Relaxed point defects in Te3InAs (R3m)

Each is one defect in a periodic cell, named by the atoms that it adds and removes. Nearby atoms may have rearranged, and its site needn't be the most stable one. Unless it was free, the lattice is the bulk crystal's, which may come from another functional.

In in place of one Te atom (As10In11Te29, charge +3), loosely relaxed in r2SCAN+rVV10:
50
Lattice="10.6149 -3.6771 0 -4.246 2.4514 -10.4357 0 14.7085 0" pbc="T T T"
Te -1.926 5.988 -10.426
Te 2.269 6.163 -10.429
Te 0.154 9.901 -10.433
Te -1.997 13.532 -10.354
Te 2.245 13.54 -10.363
Te 4.416 9.862 -10.348
Te -3.981 2.606 -10.145
Te -0.039 2.54 -10.02
In 6.503 3.703 -9.36
In 4.392 0.147 -9.056
In 4.43 7.339 -9.052
In 0.1 7.423 -9.138
In -2.032 11.02 -9.068
In 2.27 3.746 -8.986
In 2.292 11.068 -8.988
In 6.543 11.108 -8.965
In 0.143 14.675 -8.904
In -2.014 3.851 -8.443
Te 6.382 3.712 -6.597
Te -0.012 7.273 -6.396
Te 3.804 -0.288 -6.345
Te 4.208 7.276 -6.265
Te -2.168 11.098 -6.286
Te 2.257 3.569 -6.226
Te 1.859 10.907 -6.244
Te 6.084 10.91 -6.223
Te -0.163 14.87 -6.154
In -2.278 5.372 -6.049
As 5.78 0.638 -4.801
As 4.343 4.796 -4.707
As 8.651 5.028 -4.68
As -0.101 12.477 -4.651
As 6.285 8.37 -4.632
As 7.961 12.074 -4.609
As 2.015 1.207 -4.454
As 2.07 8.515 -4.469
As 3.866 12.022 -4.547
As 0.363 4.744 -4.21
Te 8.628 2.37 -3.27
Te 4.412 2.225 -3.164
Te 6.477 6.11 -3.098
Te -0.033 9.839 -3.121
Te 8.359 9.942 -3.085
Te 5.995 -1.384 -3.046
Te 2.411 6.024 -2.988
Te 4.091 9.71 -3.047
Te 1.954 13.455 -3.008
Te 0.104 2.463 -2.898
Te 0.13 7.435 -0.164
Te 8.497 0.05 -0.133

In in place of one Te atom (As10In11Te29, charge -1), relaxed in r2SCAN+rVV10:
50
Lattice="10.6149 -3.6771 0 -4.246 2.4514 -10.4357 0 14.7085 0" pbc="T T T"
Te 2.238 13.583 -10.433
Te 4.413 2.602 -10.347
Te 2.218 6.218 -10.34
Te 0.155 9.931 -10.328
In 4.397 0.096 -9.055
In 6.479 11.118 -9.097
In 2.17 3.689 -9.045
In 0.037 7.427 -9.013
In 4.4 7.48 -9.04
In -2.037 11.164 -9.036
In 2.316 11.159 -8.981
In 0.137 14.848 -9.046
In -2.042 3.747 -8.889
In 6.596 3.815 -8.921
Te 6.321 11.036 -6.369
Te 4.164 -0.012 -6.324
Te 2.059 3.775 -6.297
Te -0.064 7.177 -6.289
Te 4.125 7.319 -6.319
Te -2.147 10.882 -6.314
Te 1.982 10.976 -6.253
Te -0.108 14.873 -6.316
Te 6.166 3.399 -6.223
In -2.27 3.665 -6.104
As 6.253 8.38 -4.986
As 2.026 1.336 -4.858
As 8.257 4.478 -4.87
As 4.014 12.089 -4.813
As -0.185 4.615 -4.688
As 6.373 0.745 -4.403
As 0.048 12.281 -4.404
As 8.442 -2.527 -4.192
As 2.159 8.579 -4.222
As 4.142 4.969 -4.127
Te 6.398 6.142 -3.155
Te 4.291 9.859 -3.154
Te 2.134 13.524 -3.159
Te 8.393 2.3 -3.128
Te -0.038 2.405 -3.045
Te 8.475 9.792 -2.993
Te -0.006 9.915 -2.999
Te 6.33 -1.381 -2.86
Te 4.044 2.664 -2.915
Te 2.19 6.377 -2.724
Te 8.583 7.451 -0.076
Te 0.123 0.099 -0.034
Te 4.267 0.122 -0.046
Te 2.191 3.744 -0.029
Te 0.11 7.443 -0.023
Te 2.266 11.139 -0.021

In in place of one Te atom (As10In11Te29, charge -3), loosely relaxed in r2SCAN+rVV10:
50
Lattice="10.6149 -3.6771 0 -4.246 2.4514 -10.4357 0 14.7085 0" pbc="T T T"
Te 2.299 6.109 -10.359
Te -3.85 2.536 -10.13
In 4.473 0.03 -9.078
In 2.32 3.552 -9.119
In -1.943 11.019 -9.129
In 6.558 10.979 -9.079
In 2.189 11.128 -9.119
In 0.303 14.764 -9.145
In 6.699 3.749 -8.962
In 0.162 7.373 -9.042
In 4.419 7.419 -9.006
In -1.408 3.711 -8.624
Te 1.902 3.713 -6.39
Te 2.107 11.007 -6.385
Te -2.251 11.059 -6.409
Te 6.269 11.155 -6.35
Te -0.202 14.87 -6.445
Te 4.145 0.011 -6.35
Te 6.086 3.606 -6.277
Te -0.151 7.233 -6.333
Te 4.147 7.401 -6.289
Te 7.973 -0.074 -5.981
As 1.959 1.253 -5.211
As 6.123 8.848 -4.976
As 8.057 4.869 -4.933
As 0.137 12.093 -4.706
As -0.571 4.559 -4.611
As 1.893 8.51 -4.627
As 4.123 4.927 -4.198
As 6.27 1.156 -4.113
As 4.139 12.247 -4.148
As 8.362 12.099 -3.895
Te 6.334 6.102 -3.158
Te -0.062 9.868 -3.176
Te 8.386 2.48 -3.083
Te 4.185 9.771 -3.1
Te 2.034 13.429 -3.116
Te -0.091 2.359 -2.999
Te 2.012 6.285 -2.984
Te 4.039 2.641 -2.886
Te 8.459 9.688 -2.918
In 6.196 -1.234 -2.74
Te 4.585 -0.073 -0.353
Te 6.612 11.105 -0.181
Te 4.399 7.325 -0.111
Te 8.795 0.047 -0.013
Te 2.308 3.681 -0.027
Te 0.106 7.409 -0.045
Te 8.604 7.388 -0.028
Te 2.355 11.047 -0.045

In in place of one Te atom (As10In11Te29, charge +4, atomic moments summing to 0.6 μB), loosely relaxed in r2SCAN+rVV10:
50
Lattice="10.6149 -3.6771 0 -4.246 2.4514 -10.4357 0 14.7085 0" pbc="T T T"
Te 4.508 9.782 -10.319
Te -1.916 13.475 -10.281
Te 2.314 13.461 -10.336
Te -3.904 2.581 -10.109
Te 0.032 2.465 -9.981
In 6.598 3.649 -9.362
In 0.201 7.41 -9.2
In 4.449 0.117 -9.067
In -1.887 10.903 -9.097
In 2.333 3.744 -9.033
In 4.558 7.258 -9.029
In 6.618 11.068 -8.952
In 2.413 10.989 -8.941
In 0.251 14.599 -8.847
In -1.92 3.863 -8.468
Te 6.335 3.675 -6.611
Te -0.071 7.399 -6.46
Te 3.743 -0.207 -6.379
Te 2.291 3.538 -6.269
Te 4.082 7.287 -6.263
Te 5.954 10.912 -6.256
Te -2.305 11.222 -6.315
Te 1.714 10.906 -6.247
In -2.242 5.407 -6.12
Te -0.192 14.955 -6.123
As 8.563 5.276 -4.884
As 5.753 0.656 -4.798
As 4.298 4.904 -4.695
As 6.057 8.416 -4.624
As 3.709 12.046 -4.625
As 7.763 12.127 -4.631
As -0.255 12.695 -4.627
As 1.893 8.586 -4.417
As 2.041 1.154 -4.299
As 0.442 4.619 -4.077
Te 8.822 2.191 -3.337
Te 5.92 -1.386 -3.054
Te 4.403 2.224 -3.125
Te 6.426 6.171 -3.117
Te 3.977 9.748 -3.051
Te -0.13 9.85 -3.14
Te 8.272 10.047 -3.071
Te 1.866 13.434 -2.97
Te 2.423 6.031 -2.937
Te 0.139 2.368 -2.777
Te 0.231 7.381 -0.164
Te 8.573 0.027 -0.135
Te 4.543 7.431 -0.07
Te 2.421 3.512 -0.032
Te 6.633 3.7 -0.021

In in place of one Te atom (As10In11Te29, charge -2, atomic moments summing to 0.6 μB), relaxed in r2SCAN+rVV10:
50
Lattice="10.6149 -3.6771 0 -4.246 2.4514 -10.4357 0 14.7085 0" pbc="T T T"
Te 2.295 6.062 -10.403
Te -1.982 6.03 -10.321
Te -3.954 2.451 -10.152
In 4.38 -0.045 -9.051
In 2.314 3.537 -9.096
In 0.181 7.323 -9.063
In -1.932 10.92 -9.132
In 2.165 11.028 -9.119
In 0.269 14.696 -9.127
In 6.573 3.713 -9.004
In 4.398 7.34 -9.012
In 6.518 10.901 -9.023
In -1.608 3.545 -8.655
Te 1.928 3.685 -6.378
Te 2.173 11.005 -6.376
Te -2.244 11.113 -6.411
Te -0.255 14.827 -6.431
Te 4.171 0.082 -6.332
Te 6.209 3.619 -6.284
Te -0.132 7.275 -6.343
Te 4.189 7.426 -6.29
Te 6.265 11.234 -6.304
Te 7.967 0.094 -6.012
As 1.923 1.187 -5.209
As 8.181 5.041 -4.96
As 6.209 8.973 -4.791
As 1.927 8.455 -4.708
As 0.144 12.08 -4.716
As -0.506 4.667 -4.626
As 4.241 4.988 -4.406
As 4.126 12.327 -4.168
As 8.347 -2.402 -4.063
As 6.311 1.253 -3.802
Te 6.367 6.163 -3.188
Te -0.047 9.844 -3.206
Te 2.083 6.209 -3.061
Te 4.198 9.831 -3.086
Te 8.446 9.819 -3.058
Te 1.986 13.444 -3.107
Te -0.084 2.45 -3.036
Te 8.489 2.547 -3.016
Te 4.172 2.632 -2.932
In 6.177 -1.273 -2.635
Te 4.495 -0.063 -0.239
Te 4.388 7.258 -0.162
Te 6.558 11.039 -0.189
Te 0.106 7.36 -0.064
Te 8.721 -0.035 -0.041
Te 8.597 7.33 -0.025
Te 2.306 10.985 -0.003
